Relaxed structures from a DFT study of pyrrole adsorbed on bare Ge(100), with buckled dimers (p(2×2))

They can include metastable forms and reference structures, such as a clean host or a free molecule. Learned potentials proposed many of the starting structures, and made any amorphous part.

A slab (C4Ge56H21N), relaxed in r2SCAN+rVV10 with the first 32 atoms held:
82
Lattice="11.3135 0 0 0 11.3135 0 0 0 31" pbc="T T F"
H 3.683 0.842 5.007
H 9.322 0.855 5
H 4.815 1.974 5.007
H 10.459 1.992 5
H 0.855 3.665 5
H 6.498 3.683 5.007
H 1.992 4.802 5
H 7.63 4.815 5.007
H 3.665 6.511 5
H 9.34 6.498 5.007
H 4.802 7.649 5
H 10.472 7.63 5.007
H 0.842 9.34 5.007
H 6.511 9.322 5
H 1.974 10.472 5.007
H 7.649 10.459 5
Ge 2.828 0 5.938
Ge 8.485 0 5.938
Ge 0 2.828 5.938
Ge 5.657 2.828 5.938
Ge 2.828 5.657 5.938
Ge 8.485 5.657 5.938
Ge 0 8.485 5.938
Ge 5.657 8.485 5.938
Ge 1.414 1.414 7.353
Ge 7.071 1.414 7.353
Ge 4.243 4.243 7.353
Ge 9.899 4.243 7.353
Ge 1.414 7.071 7.353
Ge 7.071 7.071 7.353
Ge 4.243 9.899 7.353
Ge 9.899 9.899 7.353
Ge 11.301 0.009 8.763
Ge 8.526 2.789 8.758
Ge 2.794 2.862 8.754
Ge 0.004 5.65 8.762
Ge 5.647 5.672 8.762
Ge 2.866 8.451 8.76
Ge 8.438 8.531 8.762
Ge 5.673 11.294 8.761
Ge 4.221 1.42 10.075
Ge 7.086 4.22 10.081
Ge 9.871 7.093 10.087
Ge 1.434 9.886 10.093
Ge 1.399 4.255 10.246
Ge 9.901 1.381 10.262
Ge 4.276 7.077 10.259
Ge 7.059 9.916 10.279
Ge 5.716 2.756 11.437
Ge 8.484 5.647 11.476
Ge 0.004 8.477 11.473
Ge 2.877 11.27 11.473
Ge 11.297 2.838 11.695
Ge 2.819 5.676 11.681
Ge 8.468 0.02 11.752
Ge 5.635 8.515 11.751
Ge 4.325 4.18 12.943
Ge 1.478 1.363 13.015
Ge 6.972 1.467 13.098
Ge 9.75 4.203 13.076
Ge 7.233 7.129 13.062
Ge 1.457 7.218 13.068
Ge 9.865 9.742 13.059
Ge 4.193 10.01 13.111
Ge 6.451 4.955 13.828
Ge 10.627 6.347 13.847
Ge 0.719 10.523 13.856
Ge 3.584 2.121 14.042
Ge 5.319 0.352 14.634
Ge 8.039 3.187 14.622
Ge 2.474 8.924 14.62
Ge 8.943 8.04 14.668
H 1.238 3.913 15.675
C 2.272 3.963 15.98
H 2.729 6.135 16.056
C 3.099 2.837 16.192
C 3.034 5.109 16.19
H 2.794 1.851 16.515
N 4.323 3.344 16.626
C 4.306 4.687 16.577
H 5.144 2.773 16.775
H 5.189 5.264 16.806

A slab (C4Ge56H21N), relaxed in r2SCAN+rVV10 with the first 32 atoms held:
82
Lattice="11.3135 0 0 0 11.3135 0 0 0 31" pbc="T T F"
H 3.683 0.842 5.007
H 9.322 0.855 5
H 4.815 1.974 5.007
H 10.459 1.992 5
H 0.855 3.665 5
H 6.498 3.683 5.007
H 1.992 4.802 5
H 7.63 4.815 5.007
H 3.665 6.511 5
H 9.34 6.498 5.007
H 4.802 7.649 5
H 10.472 7.63 5.007
H 0.842 9.34 5.007
H 6.511 9.322 5
H 1.974 10.472 5.007
H 7.649 10.459 5
Ge 2.828 0 5.938
Ge 8.485 0 5.938
Ge 0 2.828 5.938
Ge 5.657 2.828 5.938
Ge 2.828 5.657 5.938
Ge 8.485 5.657 5.938
Ge 0 8.485 5.938
Ge 5.657 8.485 5.938
Ge 1.414 1.414 7.353
Ge 7.071 1.414 7.353
Ge 4.243 4.243 7.353
Ge 9.899 4.243 7.353
Ge 1.414 7.071 7.353
Ge 7.071 7.071 7.353
Ge 4.243 9.899 7.353
Ge 9.899 9.899 7.353
Ge 11.304 0.018 8.756
Ge 8.528 2.788 8.763
Ge 2.779 2.875 8.758
Ge 0.006 5.649 8.762
Ge 5.652 5.662 8.763
Ge 2.872 8.44 8.76
Ge 8.442 8.523 8.76
Ge 5.667 11.302 8.758
Ge 4.219 1.435 10.068
Ge 7.105 4.232 10.095
Ge 9.871 7.088 10.089
Ge 1.43 9.883 10.069
Ge 9.924 1.401 10.264
Ge 1.389 4.263 10.266
Ge 4.263 7.043 10.261
Ge 7.051 9.916 10.258
Ge 5.652 2.826 11.45
Ge 0.008 8.489 11.444
Ge 8.515 5.632 11.5
Ge 2.84 11.303 11.453
Ge 11.311 2.835 11.738
Ge 2.819 5.66 11.722
Ge 5.672 8.463 11.715
Ge 8.499 11.303 11.708
Ge 1.573 1.427 13.042
Ge 7.104 1.558 13.026
Ge 4.224 4.094 13.046
Ge 1.399 7.232 13.007
Ge 9.868 9.731 13.05
Ge 4.09 9.837 13.044
Ge 9.765 4.227 13.101
Ge 7.249 7.105 13.07
Ge 4.994 0.645 13.822
Ge 6.368 4.964 13.824
Ge 0.699 10.599 13.816
Ge 10.706 6.289 14.09
Ge 3.325 2.337 14.609
Ge 8.02 3.252 14.645
Ge 2.374 8.902 14.625
Ge 8.922 8.067 14.697
H 2.1 5.242 15.507
C 1.128 5.084 15.947
H 1.23 3.017 16.072
N 0.698 3.857 16.281
C 0.116 6 16.285
H 0.282 7.062 16.408
C 10.759 3.92 16.854
C 10.377 5.229 16.893
H 10.24 3.024 17.149
H 9.445 5.614 17.272

A slab (C4Ge56H21N), relaxed in r2SCAN+rVV10 with the first 32 atoms held:
82
Lattice="11.3135 0 0 0 11.3135 0 0 0 31" pbc="T T F"
H 3.683 0.842 5.007
H 9.322 0.855 5
H 4.815 1.974 5.007
H 10.459 1.992 5
H 0.855 3.665 5
H 6.498 3.683 5.007
H 1.992 4.802 5
H 7.63 4.815 5.007
H 3.665 6.511 5
H 9.34 6.498 5.007
H 4.802 7.649 5
H 10.472 7.63 5.007
H 0.842 9.34 5.007
H 6.511 9.322 5
H 1.974 10.472 5.007
H 7.649 10.459 5
Ge 2.828 0 5.938
Ge 8.485 0 5.938
Ge 0 2.828 5.938
Ge 5.657 2.828 5.938
Ge 2.828 5.657 5.938
Ge 8.485 5.657 5.938
Ge 0 8.485 5.938
Ge 5.657 8.485 5.938
Ge 1.414 1.414 7.353
Ge 7.071 1.414 7.353
Ge 4.243 4.243 7.353
Ge 9.899 4.243 7.353
Ge 1.414 7.071 7.353
Ge 7.071 7.071 7.353
Ge 4.243 9.899 7.353
Ge 9.899 9.899 7.353
Ge 11.303 0.012 8.757
Ge 8.528 2.79 8.76
Ge 2.784 2.872 8.76
Ge 0.005 5.651 8.762
Ge 5.652 5.665 8.762
Ge 2.878 8.44 8.758
Ge 8.44 8.526 8.762
Ge 5.665 11.297 8.758
Ge 4.229 1.435 10.075
Ge 7.103 4.23 10.088
Ge 9.868 7.085 10.089
Ge 1.443 9.883 10.069
Ge 9.918 1.395 10.258
Ge 1.39 4.265 10.261
Ge 4.267 7.05 10.265
Ge 7.042 9.911 10.265
Ge 5.654 2.833 11.448
Ge 0.004 8.494 11.442
Ge 2.824 0.011 11.462
Ge 8.464 5.684 11.496
Ge 8.468 0.008 11.706
Ge 11.294 2.846 11.719
Ge 2.833 5.653 11.716
Ge 5.658 8.475 11.742
Ge 1.562 1.47 13.049
Ge 7.09 1.572 13.047
Ge 4.253 4.088 13.011
Ge 1.419 7.213 13.032
Ge 9.861 9.752 13.023
Ge 9.71 4.196 13.074
Ge 7.207 7.079 13.096
Ge 4.076 9.869 13.056
Ge 4.95 0.7 13.82
Ge 10.592 6.339 13.816
Ge 0.658 10.657 13.824
Ge 6.272 5.022 14.096
Ge 3.284 2.408 14.619
Ge 8.949 8.055 14.64
Ge 2.322 8.958 14.616
Ge 8.032 3.231 14.695
H 3.713 6.742 15.526
N 4.604 6.658 16
C 5.358 5.491 16.129
H 4.836 4.542 16.204
H 4.873 8.701 16.427
C 5.274 7.702 16.51
C 6.516 5.872 16.855
C 6.473 7.246 17.055
H 7.296 5.189 17.152
H 7.229 7.863 17.509

A slab (C4Ge56H21N), relaxed in r2SCAN+rVV10 with the first 32 atoms held:
82
Lattice="11.3135 0 0 0 11.3135 0 0 0 31" pbc="T T F"
H 3.683 0.842 5.007
H 9.322 0.855 5
H 4.815 1.974 5.007
H 10.459 1.992 5
H 0.855 3.665 5
H 6.498 3.683 5.007
H 1.992 4.802 5
H 7.63 4.815 5.007
H 3.665 6.511 5
H 9.34 6.498 5.007
H 4.802 7.649 5
H 10.472 7.63 5.007
H 0.842 9.34 5.007
H 6.511 9.322 5
H 1.974 10.472 5.007
H 7.649 10.459 5
Ge 2.828 0 5.938
Ge 8.485 0 5.938
Ge 0 2.828 5.938
Ge 5.657 2.828 5.938
Ge 2.828 5.657 5.938
Ge 8.485 5.657 5.938
Ge 0 8.485 5.938
Ge 5.657 8.485 5.938
Ge 1.414 1.414 7.353
Ge 7.071 1.414 7.353
Ge 4.243 4.243 7.353
Ge 9.899 4.243 7.353
Ge 1.414 7.071 7.353
Ge 7.071 7.071 7.353
Ge 4.243 9.899 7.353
Ge 9.899 9.899 7.353
Ge 11.304 0.011 8.758
Ge 8.527 2.79 8.759
Ge 2.784 2.873 8.76
Ge 0.008 5.651 8.76
Ge 5.65 5.665 8.762
Ge 2.878 8.439 8.759
Ge 8.439 8.526 8.76
Ge 5.662 11.3 8.758
Ge 4.223 1.434 10.078
Ge 7.096 4.225 10.087
Ge 9.869 7.084 10.084
Ge 1.441 9.879 10.072
Ge 9.918 1.397 10.256
Ge 1.397 4.272 10.261
Ge 4.266 7.049 10.268
Ge 7.038 9.909 10.261
Ge 0 8.487 11.444
Ge 2.821 0.006 11.468
Ge 5.645 2.836 11.453
Ge 8.464 5.681 11.485
Ge 8.462 0.008 11.695
Ge 11.301 2.851 11.709
Ge 2.836 5.657 11.729
Ge 5.653 8.477 11.743
Ge 1.561 1.482 13.047
Ge 7.085 1.565 13.037
Ge 4.248 4.086 13.031
Ge 1.429 7.225 13.045
Ge 9.871 9.774 13.01
Ge 9.716 4.198 13.058
Ge 7.21 7.079 13.083
Ge 4.071 9.864 13.068
Ge 4.945 0.698 13.822
Ge 10.61 6.334 13.817
Ge 0.67 10.669 13.812
Ge 6.297 5.002 14.079
Ge 3.278 2.405 14.634
Ge 8.97 8.064 14.599
Ge 2.315 8.966 14.64
Ge 8.052 3.215 14.672
H 3.418 6.267 15.893
C 4.461 6.38 16.142
C 5.426 5.326 16.261
H 4.761 8.574 16.343
H 5.205 4.273 16.372
C 5.113 7.556 16.377
C 6.641 5.94 16.613
N 6.426 7.266 16.677
H 7.176 7.946 16.708
H 7.608 5.507 16.813
